Relaxed structures from a DFT study of one Mo atom on free-standing monolayer 1H-WS2 with one S vacancy in the upper face

They can include metastable forms and reference structures, such as a clean host or a free molecule. Learned potentials proposed many of the starting structures, and made any amorphous part.

A slab (MoS53W27), relaxed in r2SCAN+rVV10:
81
Lattice="14.2655 8.2362 0 -14.2655 8.2362 0 0 0 17" pbc="T T F"
S 14.261 8.236 6.714
S -1.593 2.779 6.82
S 1.584 2.785 6.816
S -11.059 8.218 6.812
S 11.065 8.223 6.824
S -1.616 13.709 6.822
S 1.614 13.702 6.815
S 4.752 2.745 6.887
S -6.33 5.488 6.899
S -3.175 5.497 6.894
S -0.003 5.526 6.871
S 3.171 5.493 6.898
S 6.327 5.487 6.904
S 9.481 5.475 6.876
S -7.921 8.238 6.895
S -4.756 8.239 6.91
S -1.591 8.249 6.902
S 1.586 8.246 6.901
S 4.754 8.233 6.91
S 7.92 8.234 6.897
S -6.349 10.975 6.904
S -3.173 10.98 6.898
S -0.004 10.981 6.886
S 3.171 10.974 6.893
S 6.347 10.97 6.899
S 9.508 10.981 6.885
S 4.787 13.707 6.867
W -1.544 0.894 8.323
W -12.72 9.126 8.304
W 0.005 14.688 8.314
W -3.161 3.648 8.436
W 3.152 3.644 8.439
W -0.006 3.665 8.393
W 11.091 6.407 8.399
W -9.531 9.145 8.436
W 9.527 9.148 8.438
W -1.58 11.918 8.44
W 1.579 11.912 8.434
W 3.174 14.635 8.389
W -6.334 3.655 8.46
W 6.329 3.655 8.464
W -7.925 6.403 8.452
W -4.751 6.404 8.468
W -1.587 6.41 8.454
W 1.581 6.408 8.455
W 4.747 6.401 8.471
W 7.922 6.403 8.457
W -6.348 9.149 8.47
W 6.344 9.147 8.469
W -3.172 9.16 8.471
W -0.002 9.161 8.462
W 3.169 9.156 8.468
W -4.76 11.898 8.458
W 4.758 11.894 8.451
S -4.735 2.733 10.009
S -1.53 2.671 9.955
S 1.51 2.66 9.954
S 4.727 2.729 10.011
S -6.342 5.487 10.024
S -3.158 5.47 10.017
S -0.004 5.47 9.997
S 3.151 5.466 10.019
S 6.338 5.486 10.029
S 9.528 5.503 10.001
S -11.201 8.214 9.95
S -7.955 8.232 10.017
S -4.757 8.236 10.033
S -1.584 8.238 10.026
S 1.58 8.238 10.026
S 4.753 8.235 10.033
S 7.95 8.234 10.019
S 11.192 8.225 9.959
S -6.346 10.983 10.028
S -3.159 11.007 10.02
S 0 11.009 10.01
S 3.159 11.005 10.015
S 6.342 10.983 10.024
S 4.736 13.735 9.993
S -1.546 13.827 9.958
S 1.551 13.817 9.951
Mo -14.211 8.238 10.286

A slab (MoS53W27), relaxed in r2SCAN+rVV10:
81
Lattice="14.2655 8.2362 0 -14.2655 8.2362 0 0 0 17" pbc="T T F"
S -0.001 0.017 6.714
S -1.592 2.811 6.809
S 1.59 2.81 6.809
S -11.067 8.237 6.819
S 11.064 8.237 6.819
S -1.608 13.728 6.822
S 1.607 13.728 6.821
S -4.756 2.763 6.886
S 4.754 2.763 6.886
S -9.485 5.494 6.874
S -6.334 5.509 6.901
S -3.179 5.519 6.889
S 3.177 5.519 6.889
S 6.332 5.508 6.901
S 9.483 5.494 6.874
S -0.001 5.554 6.86
S -7.928 8.258 6.899
S -4.762 8.258 6.907
S -1.593 8.271 6.893
S 1.591 8.271 6.893
S 4.76 8.258 6.907
S 7.926 8.257 6.899
S -6.351 10.993 6.902
S -3.177 10.999 6.891
S -0.001 11.001 6.879
S 3.175 10.998 6.891
S 6.349 10.993 6.901
W -1.541 0.923 8.305
W 1.539 0.922 8.305
W -0.001 14.707 8.328
W -3.159 3.672 8.431
W -0.001 3.694 8.382
W 3.156 3.672 8.432
W -11.1 6.419 8.397
W -1.587 6.433 8.445
W 1.584 6.433 8.445
W 11.098 6.419 8.397
W -9.538 9.166 8.441
W 9.536 9.166 8.441
W -1.58 11.932 8.432
W 1.578 11.931 8.432
W -6.332 3.676 8.462
W 6.33 3.676 8.462
W -7.928 6.424 8.456
W -4.754 6.425 8.466
W 4.751 6.424 8.466
W 7.926 6.423 8.457
W -6.351 9.169 8.47
W -3.173 9.179 8.464
W -0.001 9.18 8.453
W 3.171 9.179 8.464
W 6.349 9.169 8.47
W -4.76 11.916 8.454
W 4.758 11.916 8.454
S -1.519 2.698 9.946
S 1.517 2.698 9.946
S -4.728 2.754 10.009
S 4.726 2.754 10.009
S -9.533 5.52 9.999
S -6.342 5.508 10.026
S -3.155 5.493 10.012
S -0.001 5.496 9.986
S 3.153 5.493 10.012
S 6.34 5.508 10.026
S 9.531 5.52 9.999
S -11.214 8.236 9.958
S 11.212 8.236 9.957
S -7.958 8.254 10.02
S -4.757 8.257 10.03
S -1.583 8.259 10.018
S 1.581 8.259 10.018
S 4.755 8.257 10.03
S 7.956 8.254 10.02
S -6.346 11.004 10.027
S -3.159 11.024 10.015
S -0.001 11.024 10.004
S 3.157 11.024 10.014
S 6.343 11.004 10.026
S -1.545 13.828 9.956
S 1.543 13.828 9.956
Mo -0.003 0.101 10.286

A slab (MoS53W27, net moment 2 μB), relaxed in r2SCAN+rVV10:
81
Lattice="14.2655 8.2362 0 -14.2655 8.2362 0 0 0 17" pbc="T T F"
Mo -1.709 0.988 6.108
S 0.053 16.439 7.526
S -1.572 2.905 7.597
S 10.964 8.144 7.597
S 1.616 2.731 7.687
S -4.776 2.756 7.691
S -9.498 5.483 7.72
S -6.341 5.504 7.738
S -3.178 5.533 7.726
S 0.024 5.53 7.729
S 7.885 8.221 7.726
S -11.077 8.252 7.679
S 6.328 10.974 7.738
S -4.778 13.686 7.729
S -1.558 13.705 7.687
S 1.58 13.701 7.679
S 3.176 5.489 7.756
S 6.33 5.479 7.761
S -7.923 8.243 7.751
S -1.582 8.25 7.761
S 1.59 8.244 7.766
S 4.742 8.228 7.764
S -4.756 8.25 7.764
S -9.501 10.983 7.752
S -6.345 10.972 7.766
S -3.167 10.976 7.756
S 0.003 10.971 7.752
S 3.165 10.974 7.751
W -1.584 0.916 9.037
W 0.026 3.649 9.234
W -3.175 3.662 9.241
W -11.11 6.413 9.248
W -12.729 9.068 9.187
W 9.507 9.154 9.241
W -3.147 14.624 9.234
W 0.048 14.722 9.187
W 3.165 3.639 9.298
W -6.34 3.659 9.283
W -7.932 6.407 9.301
W -4.755 6.409 9.31
W -1.58 6.404 9.301
W 1.591 6.405 9.319
W 4.752 6.398 9.329
W 7.929 6.401 9.302
W -9.529 9.146 9.3
W -6.347 9.148 9.33
W 6.337 9.148 9.31
W -3.166 9.157 9.329
W 0.004 9.156 9.327
W 3.169 9.157 9.33
W -7.928 11.89 9.327
W -4.752 11.89 9.319
W -1.57 11.91 9.298
W 1.58 11.913 9.3
W 4.75 11.901 9.301
S -1.549 2.638 10.715
S 11.208 8.258 10.714
S 1.531 2.635 10.798
S -4.731 2.731 10.821
S 0.001 5.445 10.847
S -9.54 5.507 10.845
S -3.161 5.456 10.849
S -11.196 8.218 10.818
S 7.96 8.244 10.849
S -4.715 13.747 10.847
S -1.517 13.826 10.798
S 1.55 13.821 10.818
S -6.345 5.48 10.861
S 3.159 5.461 10.883
S 6.351 5.491 10.884
S -7.953 8.227 10.876
S -4.754 8.23 10.888
S -1.58 8.225 10.884
S 1.586 8.234 10.892
S 4.76 8.237 10.888
S -9.532 10.965 10.876
S -6.339 10.98 10.892
S -3.151 11.004 10.883
S 0.003 11.007 10.876
S 3.163 11.009 10.876
S 6.346 10.989 10.861

A slab (MoS53W27, net moment 2 μB), relaxed in r2SCAN+rVV10:
81
Lattice="14.2655 8.2362 0 -14.2655 8.2362 0 0 0 17" pbc="T T F"
Mo -0.002 1.926 6.007
S -0.001 16.462 7.685
S -1.629 2.748 7.774
S 1.626 2.745 7.776
S -3.181 5.502 7.849
S -0.001 5.495 7.835
S 3.179 5.501 7.85
S -11.059 8.238 7.771
S 11.057 8.237 7.769
S -9.487 10.985 7.844
S 9.484 10.985 7.843
S -4.768 13.716 7.837
S -1.566 13.72 7.808
S 1.565 13.719 7.808
S 4.766 13.716 7.836
S -6.34 5.493 7.859
S 6.338 5.492 7.86
S -7.913 8.237 7.853
S -4.751 8.241 7.87
S -1.586 8.24 7.866
S 1.583 8.24 7.866
S 4.749 8.24 7.87
S 7.911 8.237 7.852
S -6.334 10.977 7.862
S -3.163 10.981 7.862
S -0.001 10.979 7.862
S 3.161 10.981 7.861
S 6.331 10.977 7.861
W -12.684 9.07 9.279
W 12.681 9.075 9.276
W 0.001 14.736 9.325
W -0.002 3.622 9.351
W -3.187 3.653 9.39
W 3.184 3.652 9.391
W -11.108 6.422 9.36
W -7.931 6.407 9.413
W -4.755 6.405 9.426
W -1.585 6.394 9.412
W 1.583 6.393 9.412
W 4.752 6.404 9.426
W 7.929 6.407 9.413
W 11.107 6.423 9.36
W -9.521 9.147 9.395
W 9.518 9.147 9.394
W -6.341 9.151 9.429
W -3.166 9.156 9.432
W -0.001 9.154 9.429
W 3.164 9.156 9.432
W 6.339 9.151 9.428
W -7.92 11.895 9.42
W -4.748 11.9 9.419
W -1.576 11.916 9.412
W 1.574 11.916 9.412
W 4.746 11.9 9.418
W 7.917 11.895 9.419
S -1.556 2.638 10.882
S 1.552 2.637 10.882
S -0.001 5.431 10.949
S -11.178 8.226 10.928
S 11.176 8.228 10.926
S -1.541 13.826 10.926
S 1.54 13.825 10.927
S -9.542 5.51 10.958
S -6.348 5.49 10.983
S -3.162 5.464 10.976
S 3.16 5.463 10.977
S 6.346 5.49 10.984
S 9.541 5.511 10.958
S -7.949 8.236 10.978
S -4.754 8.235 10.993
S -1.582 8.223 10.988
S 1.58 8.223 10.988
S 4.752 8.235 10.993
S 7.947 8.237 10.977
S -9.522 10.971 10.969
S -6.335 10.986 10.987
S -3.157 11.004 10.986
S -0.001 11.003 10.984
S 3.155 11.004 10.986
S 6.333 10.986 10.987
S 9.519 10.972 10.968

A slab (MoS53W27, net moment 2 μB), relaxed in r2SCAN+rVV10:
81
Lattice="14.2655 8.2362 0 -14.2655 8.2362 0 0 0 17" pbc="T T F"
S -0.41 0.236 5.808
Mo -13.655 7.883 7.584
S -11.188 8.236 7.946
S 1.538 13.806 7.946
S -4.724 2.727 8.009
S -1.52 2.653 7.99
S 1.611 2.748 8.034
S 4.75 2.761 8.039
S -9.525 5.499 8.012
S -6.336 5.485 8.015
S -3.149 5.458 8.019
S 0.01 5.487 8.027
S 3.178 5.49 8.043
S 6.345 5.492 8.035
S -7.949 8.248 8.023
S -4.753 8.224 8.03
S -1.584 8.23 8.035
S 1.587 8.235 8.034
S 4.766 8.24 8.03
S 7.964 8.233 8.019
S 11.207 8.225 7.99
S -6.339 10.979 8.034
S -3.167 10.974 8.043
S -0.017 10.976 8.039
S 3.148 10.995 8.023
S 6.346 10.98 8.015
S -4.748 13.719 8.027
S -1.575 13.702 8.034
W -1.357 0.783 9.483
W 1.547 0.96 9.611
W -6.323 3.65 9.572
W -3.128 3.607 9.567
W 0.013 3.635 9.574
W 3.179 3.667 9.619
W -11.139 6.43 9.561
W -7.938 6.408 9.572
W -4.744 6.382 9.581
W -1.579 6.39 9.587
W 1.59 6.405 9.6
W 4.763 6.413 9.599
W 7.942 6.408 9.587
W -6.348 9.143 9.588
W -3.173 9.14 9.599
W 0.002 9.148 9.599
W 9.577 9.14 9.567
W -9.553 9.163 9.585
W 3.173 9.161 9.588
W 6.366 9.153 9.581
W -7.922 11.895 9.599
W -4.753 11.891 9.6
W -1.587 11.885 9.619
W 1.553 11.926 9.584
W 4.746 11.906 9.572
W -3.142 14.643 9.574
W -0.059 14.651 9.611
S -1.508 2.6 11.09
S -4.719 2.724 11.129
S -3.152 5.44 11.138
S -9.538 5.506 11.123
S -6.344 5.48 11.134
S -0.002 5.469 11.147
S 9.527 5.502 11.147
S -11.163 8.232 11.145
S -7.956 8.237 11.138
S 7.978 8.244 11.138
S 11.259 8.241 11.09
S 3.153 11.007 11.138
S 6.347 10.989 11.134
S 1.554 13.786 11.145
S 1.546 2.762 11.192
S 3.177 5.505 11.171
S 6.355 5.497 11.157
S -4.763 8.21 11.15
S -1.584 8.219 11.157
S 1.595 8.24 11.159
S 4.773 8.254 11.15
S -9.505 10.967 11.166
S -6.339 10.97 11.159
S -3.179 10.967 11.171
S 0.014 10.983 11.166
S -1.62 13.751 11.192

A slab (MoS53W27, net moment 2 μB), relaxed in r2SCAN+rVV10:
81
Lattice="14.2655 8.2362 0 -14.2655 8.2362 0 0 0 17" pbc="T T F"
S -0.014 0.097 6.825
S -1.623 2.952 6.762
S 1.589 2.951 6.765
S 9.25 5.351 6.944
S -0.016 5.665 6.89
S 4.994 13.583 6.935
S -6.271 5.445 7.011
S 6.243 5.441 7.014
S -3.189 5.563 6.952
S 3.158 5.559 6.954
S -11.136 8.145 7.019
S 11.089 8.147 7.017
S -7.973 8.188 7.028
S -4.812 8.241 7.01
S 4.781 8.235 7.009
S 7.939 8.186 7.026
S -1.616 8.336 6.976
S 1.584 8.333 6.975
S -9.564 10.919 6.994
S -6.458 10.902 7.026
S 6.429 10.898 7.022
S 9.529 10.923 6.988
S -3.275 10.972 7.033
S 3.249 10.964 7.026
S -0.017 11.097 7.028
S 1.845 13.641 6.955
S -1.873 13.653 6.971
W -1.489 1.254 8.352
W 1.445 1.257 8.36
W -0.017 3.811 8.405
W -3.147 3.709 8.491
W 3.112 3.708 8.495
W -1.596 6.484 8.503
W 1.564 6.482 8.504
W -0.015 9.227 8.547
W 6.235 3.606 8.584
W -7.842 6.339 8.589
W 7.815 6.34 8.591
W -4.736 6.413 8.564
W 4.705 6.41 8.565
W -9.595 9.092 8.559
W -6.412 9.098 8.598
W 3.2 9.149 8.567
W 6.381 9.096 8.596
W 9.554 9.099 8.555
W -3.229 9.152 8.57
W -4.918 11.833 8.599
W 4.89 11.829 8.594
W 7.998 11.845 8.581
W -1.685 11.895 8.593
W 1.661 11.885 8.585
W -3.549 14.395 8.576
W 3.533 14.386 8.568
Mo -1.196 15.21 8.581
W 1.167 15.187 8.566
S -1.511 2.864 10.043
S 1.473 2.867 10.05
S -0.017 5.571 10.044
S -11.431 8.184 9.995
S 11.385 8.195 9.995
S -4.652 2.701 10.107
S 4.618 2.696 10.11
S -6.247 5.445 10.149
S -3.13 5.513 10.087
S 3.098 5.512 10.089
S -8.012 8.186 10.148
S -4.787 8.218 10.15
S 4.756 8.216 10.149
S 7.978 8.189 10.149
S -1.594 8.278 10.102
S 1.563 8.277 10.102
S -3.265 10.944 10.141
S 3.238 10.941 10.137
S -0.013 11.041 10.119
S -9.291 5.364 10.237
S 6.218 5.444 10.151
S 9.266 5.368 10.238
S -6.473 10.906 10.169
S 6.443 10.905 10.166
S -1.847 13.624 10.215
S 1.819 13.62 10.205

A slab (MoS53W27, net moment 2 μB), relaxed in r2SCAN+rVV10:
81
Lattice="14.2655 8.2362 0 -14.2655 8.2362 0 0 0 17" pbc="T T F"
Mo 12.594 7.272 6.009
S 0.009 0.005 7.682
S 1.601 2.732 7.806
S -4.772 2.765 7.842
S -1.606 2.776 7.768
S -9.496 5.486 7.834
S 0.003 5.506 7.834
S 9.505 5.488 7.832
S 7.91 8.24 7.847
S -11.1 8.257 7.806
S 11.072 8.273 7.772
S -3.175 10.967 7.847
S 0.008 10.958 7.841
S 3.175 10.97 7.85
S -1.566 13.688 7.771
S 1.602 13.694 7.768
S 4.756 2.746 7.859
S -6.342 5.499 7.859
S -3.179 5.501 7.85
S 3.174 5.484 7.859
S 6.336 5.488 7.864
S -7.93 8.243 7.859
S -4.762 8.238 7.868
S -1.588 8.236 7.857
S 1.591 8.231 7.859
S 4.753 8.23 7.868
S -6.345 10.98 7.864
S 6.338 10.98 7.858
W 1.503 0.869 9.322
W -1.516 0.952 9.275
W 11.127 6.425 9.348
W 0.065 14.683 9.274
W -0.009 3.642 9.357
W 3.158 3.642 9.41
W -6.343 3.667 9.417
W -3.163 3.654 9.392
W 6.337 3.659 9.427
W -7.934 6.411 9.416
W -4.756 6.406 9.426
W -1.585 6.401 9.411
W 1.585 6.397 9.416
W 4.752 6.399 9.43
W 7.935 6.411 9.409
W 0.004 9.146 9.417
W -9.533 9.15 9.41
W -6.348 9.153 9.43
W -3.171 9.153 9.424
W 3.169 9.151 9.426
W 6.341 9.15 9.424
W 9.508 9.168 9.388
W -4.746 11.903 9.409
W -1.572 11.887 9.388
W 1.583 11.907 9.392
W 4.75 11.9 9.411
W 3.149 14.644 9.358
S -1.537 2.678 10.924
S 1.521 2.658 10.924
S 9.562 5.521 10.945
S -11.204 8.226 10.924
S 11.203 8.262 10.879
S -1.509 13.807 10.879
S 1.55 13.803 10.923
S -4.742 2.741 10.966
S 4.736 2.735 10.982
S -6.349 5.493 10.985
S -3.16 5.471 10.975
S -0.002 5.454 10.956
S 3.157 5.467 10.984
S 6.353 5.494 10.985
S -7.953 8.237 10.984
S -4.756 8.238 10.991
S -1.582 8.23 10.981
S 1.583 8.228 10.985
S 4.756 8.235 10.991
S 7.952 8.241 10.975
S -6.331 10.992 10.985
S -3.152 11.003 10.974
S 0.002 10.995 10.966
S 3.157 11.001 10.975
S 6.336 10.988 10.981
S 4.721 13.744 10.956

A slab (MoS53W27, net moment 2 μB), relaxed in r2SCAN+rVV10:
81
Lattice="14.2655 8.2362 0 -14.2655 8.2362 0 0 0 17" pbc="T T F"
S 14.164 8.202 5.803
S 1.594 2.87 5.9
S -11.071 8.212 5.863
S -1.626 2.766 5.985
S -9.455 5.476 6.002
S 11.04 8.254 5.989
S -1.596 13.716 6.035
S 1.522 13.729 6.016
S -4.775 2.762 6.07
S -6.329 5.506 6.083
S -3.173 5.515 6.103
S -0.018 5.517 6.1
S 3.155 5.517 6.103
S 6.302 5.491 6.103
S 9.471 5.483 6.077
S 7.886 8.238 6.086
S -7.951 8.254 6.08
S -4.761 8.254 6.121
S -1.587 8.261 6.144
S 1.56 8.259 6.142
S 4.717 8.253 6.126
S -9.529 10.955 6.076
S -6.359 10.985 6.101
S -3.171 10.988 6.123
S 0.015 11.006 6.148
S 3.116 11.003 6.117
S 6.328 10.979 6.087
Mo 1.51 0.914 7.233
W -11.117 6.437 7.493
W 12.701 9.131 7.46
W -0.022 14.772 7.515
W -3.171 3.649 7.625
W -0.003 3.593 7.569
W 3.133 3.626 7.604
W -6.35 3.672 7.643
W -7.938 6.423 7.62
W 11.093 6.434 7.585
W -9.632 9.092 7.615
W 9.501 9.159 7.618
W 4.738 11.917 7.628
W 6.308 3.65 7.654
W -4.763 6.411 7.67
W -1.593 6.405 7.683
W 1.57 6.403 7.679
W 4.731 6.407 7.678
W 7.902 6.41 7.652
W -6.376 9.161 7.662
W -3.183 9.168 7.697
W -0.008 9.177 7.716
W 3.144 9.178 7.698
W 6.324 9.163 7.666
W -4.772 11.908 7.663
W -1.585 11.939 7.672
W 1.585 11.99 7.683
S 1.57 2.477 9.082
S -1.538 2.633 9.116
S -9.566 5.545 9.133
S 11.177 8.26 9.113
S -1.555 13.856 9.143
S -0.004 5.401 9.199
S 3.143 5.436 9.215
S -6.37 5.502 9.208
S -3.175 5.461 9.223
S 6.32 5.479 9.225
S 9.524 5.528 9.193
S -8.022 8.241 9.187
S -4.792 8.243 9.239
S 4.743 8.247 9.242
S 7.932 8.246 9.209
S -9.578 10.915 9.181
S -6.373 10.989 9.225
S -3.178 11.024 9.241
S 3.164 11.05 9.234
S 6.322 11.011 9.209
S 9.512 10.978 9.193
S 1.523 14.108 9.249
S -1.599 8.237 9.261
S 1.574 8.233 9.263
S 0.005 11.057 9.251
W -11.812 8.125 9.378
S -10.71 8.421 11.197

A slab (MoS53W27, net moment 2 μB), relaxed in r2SCAN+rVV10:
81
Lattice="14.2655 8.2362 0 -14.2655 8.2362 0 0 0 17" pbc="T T F"
S 1.42 3.387 6.673
S -10.622 7.773 6.672
S 4.589 2.65 6.961
S 0.161 0.093 7.085
Mo 2.325 1.342 7.143
S -1.639 2.77 7.088
S 6.312 5.488 7.092
S 9.517 5.495 7.11
S 3.157 5.676 7.069
S -7.771 8.133 7.069
S 7.927 8.232 7.147
S 11.115 8.261 7.086
S -6.357 10.959 7.092
S -3.173 10.986 7.147
S -1.554 13.732 7.086
S 1.579 13.668 7.087
S -6.293 5.437 7.173
S -3.184 5.507 7.182
S -0.09 5.641 7.159
S -4.723 8.222 7.174
S -1.605 8.278 7.191
S 1.562 8.304 7.173
S 4.759 8.272 7.174
S 6.367 10.944 7.191
S -0.013 10.982 7.169
S 3.177 10.962 7.182
S 9.504 10.97 7.169
S 4.84 13.574 7.159
W 3.008 3.789 8.491
W -9.48 8.947 8.49
W -1.517 0.946 8.614
W 6.257 3.613 8.591
W -0.045 3.711 8.616
W 11.14 6.432 8.648
W 3.192 14.578 8.615
W 0.061 14.686 8.614
W -3.175 3.655 8.721
W -7.881 6.361 8.704
W 4.746 6.41 8.688
W 7.917 6.384 8.673
W 1.568 6.467 8.704
W -6.341 9.142 8.687
W 6.362 9.127 8.744
W 9.535 9.13 8.702
W -3.181 9.183 8.744
W -4.779 11.901 8.673
W -1.592 11.929 8.702
W 1.577 11.896 8.721
W -4.754 6.396 8.752
W -1.628 6.456 8.758
W -0.018 9.182 8.755
W 3.162 9.158 8.752
W 4.777 11.835 8.758
W 7.943 11.866 8.755
W 1.287 0.743 9.122
S 4.588 2.649 10.006
S -1.533 2.708 10.218
S 1.518 2.825 10.231
S 6.312 5.403 10.2
S 3.147 5.471 10.223
S 9.532 5.504 10.216
S -11.06 8.138 10.23
S -7.954 8.226 10.223
S 11.214 8.24 10.213
S -6.431 11.002 10.2
S -1.523 13.828 10.213
S 1.578 13.792 10.218
S -6.336 5.47 10.313
S -3.177 5.472 10.318
S -0.02 5.496 10.251
S 4.762 8.204 10.292
S 7.961 8.18 10.274
S -4.78 8.258 10.292
S -1.609 8.278 10.327
S 1.569 8.25 10.313
S 6.364 10.94 10.327
S 9.536 10.937 10.295
S -3.201 11.041 10.273
S -0.026 11.027 10.295
S 3.15 10.985 10.318
S 4.75 13.707 10.25

A slab (MoS53W27, net moment 2 μB), relaxed in r2SCAN+rVV10:
81
Lattice="14.2655 8.2362 0 -14.2655 8.2362 0 0 0 17" pbc="T T F"
S -1.96 13.429 6.607
S -0.313 16.222 6.577
S 1.642 13.668 6.846
S 9.33 5.428 6.903
S 10.984 8.234 6.856
S -3.308 10.823 6.912
S -0.007 10.907 6.909
S -1.509 2.724 6.986
S -4.731 2.752 7.009
S -9.438 5.485 6.987
S -6.332 5.475 7.04
S -3.152 5.454 7.022
S 6.281 5.514 7.027
S -4.796 8.159 7.011
S -1.601 8.197 6.988
S 1.601 8.253 7.02
S 4.758 8.297 7.034
S 7.885 8.254 6.987
S -6.415 10.937 7.004
S 3.179 10.989 6.993
S 6.358 10.998 7.024
S 4.755 2.795 7.103
S 1.69 2.964 7.063
S 0.02 5.523 7.061
S 3.202 5.615 7.055
S -7.941 8.232 7.052
S -11.127 8.302 7.1
W -0.41 14.275 8.077
W 12.672 9.011 8.345
Mo -13.202 7.798 8.441
W -1.704 11.77 8.406
W -3.277 14.56 8.359
W 7.885 6.415 8.544
W -3.211 9.088 8.546
W 9.512 9.124 8.524
W -0.021 9.153 8.539
W -4.807 11.85 8.505
W 1.536 11.915 8.473
W -6.315 3.647 8.591
W -3.11 3.613 8.567
W 0.062 3.709 8.638
W 6.349 3.693 8.613
W -10.966 6.352 8.575
W -7.913 6.395 8.614
W -4.741 6.359 8.597
W -1.595 6.414 8.586
W 1.599 6.477 8.623
W 4.769 6.502 8.623
W -6.34 9.12 8.593
W 3.164 9.205 8.591
W 6.354 9.182 8.588
W 4.76 11.915 8.578
W 3.247 3.874 8.68
W -9.441 9.181 8.665
W 1.949 1.481 8.852
S -1.714 13.64 9.904
S 1.362 13.926 9.909
S -1.507 2.537 10.042
S 11.186 8.12 9.969
S -0.066 11.022 10.034
S -4.765 13.709 10.037
S 7.959 8.234 10.124
S -1.601 8.253 10.127
S -3.214 10.939 10.065
S 9.564 10.931 10.12
S -6.318 10.977 10.139
S 3.098 11.068 10.111
S 4.824 2.812 10.219
S -3.139 5.432 10.151
S -6.317 5.46 10.168
S 6.363 5.541 10.167
S -0.026 5.562 10.168
S 3.211 5.68 10.235
S -7.877 8.228 10.198
S -4.75 8.194 10.15
S 1.557 8.318 10.155
S 4.765 8.335 10.174
S 6.351 10.997 10.153
S 4.779 13.695 10.196
S -10.992 8.237 10.259
S 1.61 3.114 10.423

A slab (MoS53W27), relaxed in r2SCAN+rVV10:
81
Lattice="14.2655 8.2362 0 -14.2655 8.2362 0 0 0 17" pbc="T T F"
S 13.559 8.087 6.526
S -10.428 8.102 6.797
S 1.584 13.917 6.929
Mo -12.72 8.168 7.012
S -1.791 13.622 7.017
S -9.337 5.421 7.144
S -0.017 11.005 7.145
S -1.639 2.753 7.191
S 4.794 2.77 7.24
S -0.002 5.447 7.245
S 9.399 5.469 7.209
S -1.585 8.234 7.237
S 1.58 8.228 7.209
S 4.739 8.242 7.241
S 10.889 8.271 7.166
S -3.213 10.952 7.229
S 3.173 11.014 7.162
S -4.778 2.758 7.272
S 3.155 5.447 7.255
S -6.269 5.483 7.272
S -3.163 5.49 7.269
S 6.31 5.498 7.261
S -7.737 8.247 7.263
S -4.712 8.227 7.292
S 7.87 8.244 7.266
S -6.338 10.977 7.279
S 6.368 10.968 7.253
S 1.581 2.473 7.373
W -0.27 14.756 8.373
W -10.924 6.476 8.542
W 12.632 9.062 8.6
W 1.561 12.02 8.638
W 11.026 6.406 8.686
W -9.396 9.165 8.747
W -1.601 11.933 8.711
W -3.173 3.647 8.818
W -0.027 3.594 8.802
W 3.182 3.608 8.822
W -6.337 3.665 8.841
W 6.341 3.675 8.831
W -7.865 6.398 8.8
W -1.568 6.404 8.81
W 1.574 6.395 8.791
W 4.725 6.414 8.813
W 7.886 6.413 8.823
W -3.14 9.16 8.827
W 0.009 9.191 8.752
W 3.144 9.192 8.761
W 6.308 9.156 8.827
W 9.455 9.163 8.827
W -4.761 11.91 8.812
W 4.755 11.912 8.757
W -4.716 6.402 8.858
W -6.269 9.161 8.867
W 1.431 0.862 9.096
S 1.485 14.01 9.985
S -1.546 13.866 10.19
S -1.572 2.591 10.298
S -9.544 5.519 10.289
S 9.521 5.521 10.348
S -11.013 8.182 10.278
S 11.155 8.208 10.279
S 1.573 8.269 10.325
S -3.121 11.035 10.349
S 0.044 11.099 10.251
S 3.079 11.092 10.266
S -4.752 2.746 10.404
S -6.325 5.492 10.408
S -3.119 5.472 10.4
S -0.001 5.461 10.353
S 3.148 5.48 10.362
S 6.306 5.509 10.391
S -7.887 8.232 10.38
S -4.69 8.241 10.426
S 7.891 8.238 10.401
S -1.528 8.264 10.36
S 4.691 8.268 10.364
S -9.497 10.955 10.374
S -6.322 11.015 10.407
S 6.295 11.001 10.374
S 1.551 2.829 10.474

A slab (MoS53W27, net moment 4 μB), relaxed in r2SCAN+rVV10:
81
Lattice="14.2655 8.2362 0 -14.2655 8.2362 0 0 0 17" pbc="T T F"
S -1.608 2.758 6.849
S 1.57 2.808 6.807
S -11.047 8.166 6.813
S 1.603 13.669 6.844
S -0.021 16.443 6.755
S -6.339 5.465 6.92
S -3.188 5.484 6.909
S -0.016 5.52 6.883
S 3.172 5.478 6.914
S 6.331 5.464 6.932
S -7.929 8.216 6.919
S -4.77 8.223 6.932
S -1.603 8.235 6.918
S 1.582 8.226 6.915
S 4.759 8.207 6.931
S 7.927 8.206 6.93
S 11.078 8.197 6.875
S 3.176 10.943 6.908
S 6.348 10.94 6.922
S -9.52 10.956 6.907
S -6.355 10.956 6.932
S -3.186 10.964 6.926
S -0.013 10.961 6.906
S 9.502 10.952 6.911
S -4.777 13.695 6.92
S -1.619 13.692 6.868
S 4.785 13.673 6.887
W -12.701 9.133 8.268
W -1.54 0.895 8.381
W -0.025 3.661 8.406
Mo 0.016 14.643 8.375
W 3.165 14.588 8.41
W -3.175 3.64 8.456
W 3.143 3.628 8.451
W -7.932 6.378 8.473
W -4.763 6.386 8.487
W -1.598 6.397 8.469
W 1.575 6.39 8.468
W 4.746 6.378 8.493
W 7.92 6.379 8.494
W -9.548 9.116 8.455
W -6.359 9.128 8.496
W -3.182 9.14 8.492
W -0.008 9.138 8.478
W 3.168 9.127 8.485
W 6.346 9.12 8.495
W 9.53 9.125 8.474
W -7.945 11.867 8.49
W -4.767 11.876 8.492
W -1.588 11.895 8.468
W 1.583 11.877 8.452
W 4.758 11.862 8.472
W 7.926 11.869 8.483
W -3.168 14.618 8.453
S 1.489 2.647 9.956
S -1.552 2.686 9.983
S 3.142 5.446 10.034
S -6.35 5.466 10.046
S -3.169 5.46 10.036
S -0.013 5.461 10.011
S -11.237 8.174 9.962
S -7.971 8.208 10.038
S -1.59 8.22 10.044
S 1.575 8.215 10.041
S 11.19 8.213 10.005
S -9.555 10.94 10.029
S -3.166 10.98 10.049
S -0.001 10.98 10.029
S 3.159 10.969 10.035
S 6.34 10.957 10.048
S 9.525 10.955 10.036
S -4.744 13.713 10.043
S 4.734 13.703 10.015
S -1.545 13.776 10.001
S 1.558 13.752 9.982
S 6.329 5.46 10.057
S -4.767 8.215 10.055
S 4.75 8.21 10.055
S 7.948 8.213 10.052
S -6.358 10.959 10.058
W -14.04 8.342 10.245
